Relaxed structures: R-3m Sb(0001) on P42/nmc HgI2(001)

6 cells of Sb(0001) on 5 of HgI2(001), with [1-210] along [100]; the film is strained by +1.7% and −2.1% in the plane and +0.3% along its normal. The learned potential PET-MAD placed the film on the substrate, for up to three pairs of terminations. DFT then relaxed up to 6 Å on each side of the interface, with the rest of the substrate held and the rest of the film rigid, and the same atoms of each slab alone.

The interface (Hg20I40Sb48), relaxed in r2SCAN+rVV10:
108
Lattice="4.4026 0 0 0 22.0129 0 0 0 51.84" pbc="T T F"
I 2.215 -0.001 6.733
I 2.215 4.402 6.733
I 2.215 8.805 6.733
I 2.215 13.207 6.733
I 2.215 17.61 6.733
Hg 0.015 4.395 8.505
Hg 0.015 8.798 8.505
Hg 0.015 13.2 8.505
Hg 0.015 17.603 8.505
Hg 0.015 22.006 8.505
I 0.012 2.2 10.27
I 0.012 6.602 10.27
I 0.012 11.005 10.27
I 0.012 15.407 10.27
I 0.012 19.81 10.27
I 2.201 0 12.917
I 2.201 4.403 12.917
I 2.201 8.805 12.917
I 2.201 13.208 12.917
I 2.201 17.61 12.917
Hg 2.201 2.201 14.687
Hg 2.201 6.604 14.687
Hg 2.201 11.007 14.687
Hg 2.201 15.409 14.687
Hg 2.201 19.812 14.687
I 0 2.201 16.457
I 0 6.604 16.457
I 0 11.007 16.457
I 0 15.409 16.457
I 0 19.812 16.457
I 2.201 0 19.202
I 2.201 4.403 19.202
I 2.201 8.805 19.202
I 2.201 13.208 19.202
I 2.201 17.61 19.202
Hg 0 0 20.972
Hg 0 4.403 20.972
Hg 0 8.805 20.972
Hg 0 13.208 20.972
Hg 0 17.61 20.972
I 0 2.201 22.742
I 0 6.604 22.742
I 0 11.007 22.742
I 0 15.409 22.742
I 0 19.812 22.742
I 2.078 4.377 25.404
I 2.396 8.809 25.429
I 2.064 13.243 25.403
I 2.229 17.622 25.421
I 2.2 21.994 25.426
Hg 1.546 2.165 27.107
Hg 2.626 6.549 27.113
Hg 2.613 11.067 27.11
Hg 1.533 15.454 27.104
Hg 2.884 19.812 27.113
I 3.823 2.203 28.905
I 0.361 6.593 28.909
I 0.342 11.072 28.913
I 3.821 15.414 28.91
I 0.595 19.791 28.917
Sb 1.081 8.899 32.148
Sb 3.232 12.601 32.14
Sb 1.103 1.552 32.209
Sb 3.232 5.212 32.169
Sb 1.101 16.277 32.181
Sb 3.219 19.924 32.217
Sb 3.295 2.766 33.726
Sb 1.037 6.435 33.687
Sb 3.276 10.124 33.664
Sb 1.04 13.792 33.678
Sb 3.291 17.453 33.725
Sb 1.03 21.114 33.748
Sb 3.26 0.282 36.025
Sb 1.063 3.951 36.021
Sb 3.261 7.62 36.017
Sb 1.062 11.29 36.017
Sb 3.26 14.957 36.02
Sb 1.064 18.626 36.023
Sb 1.061 1.483 37.541
Sb 3.262 5.152 37.541
Sb 1.061 8.821 37.541
Sb 3.262 12.489 37.541
Sb 1.061 16.158 37.541
Sb 3.262 19.827 37.541
Sb 3.263 2.727 39.806
Sb 1.061 6.396 39.806
Sb 3.263 10.065 39.806
Sb 1.061 13.734 39.806
Sb 3.263 17.403 39.806
Sb 1.061 21.072 39.806
Sb 3.263 0.251 41.301
Sb 1.062 3.92 41.301
Sb 3.263 7.589 41.301
Sb 1.062 11.258 41.301
Sb 3.263 14.927 41.301
Sb 1.062 18.595 41.301
Sb 1.064 1.427 43.637
Sb 3.266 5.096 43.637
Sb 1.064 8.765 43.637
Sb 3.266 12.434 43.637
Sb 1.064 16.103 43.637
Sb 3.266 19.772 43.637
Sb 3.266 2.617 45.146
Sb 1.065 6.286 45.146
Sb 3.266 9.955 45.146
Sb 1.065 13.624 45.146
Sb 3.266 17.293 45.146
Sb 1.065 20.961 45.146

The strained slab of R-3m Sb(0001) alone (Sb48), relaxed in r2SCAN+rVV10:
48
Lattice="4.4026 0 0 0 22.0129 0 0 0 26.88" pbc="T T F"
Sb 1.064 1.573 6.942
Sb 3.265 5.241 6.943
Sb 1.064 8.91 6.943
Sb 3.265 12.58 6.942
Sb 1.064 16.249 6.942
Sb 3.265 19.918 6.943
Sb 3.265 2.778 8.471
Sb 1.063 6.447 8.471
Sb 3.266 10.116 8.47
Sb 1.064 13.785 8.47
Sb 3.266 17.454 8.47
Sb 1.063 21.123 8.47
Sb 3.264 0.275 10.789
Sb 1.063 3.944 10.788
Sb 3.264 7.613 10.789
Sb 1.063 11.281 10.788
Sb 3.264 14.95 10.788
Sb 1.063 18.619 10.789
Sb 1.063 1.476 12.308
Sb 3.264 5.144 12.308
Sb 1.063 8.813 12.308
Sb 3.264 12.482 12.308
Sb 1.063 16.151 12.308
Sb 3.264 19.82 12.308
Sb 3.264 2.72 14.573
Sb 1.063 6.389 14.573
Sb 3.264 10.058 14.573
Sb 1.063 13.726 14.573
Sb 3.264 17.395 14.573
Sb 1.063 21.064 14.573
Sb 3.265 0.244 16.068
Sb 1.064 3.913 16.068
Sb 3.265 7.581 16.068
Sb 1.064 11.25 16.068
Sb 3.265 14.919 16.068
Sb 1.064 18.588 16.068
Sb 1.066 1.42 18.403
Sb 3.268 5.089 18.403
Sb 1.066 8.758 18.403
Sb 3.268 12.427 18.403
Sb 1.066 16.096 18.403
Sb 3.268 19.764 18.403
Sb 3.268 2.61 19.912
Sb 1.067 6.279 19.912
Sb 3.268 9.948 19.912
Sb 1.067 13.617 19.912
Sb 3.268 17.285 19.912
Sb 1.067 20.954 19.912
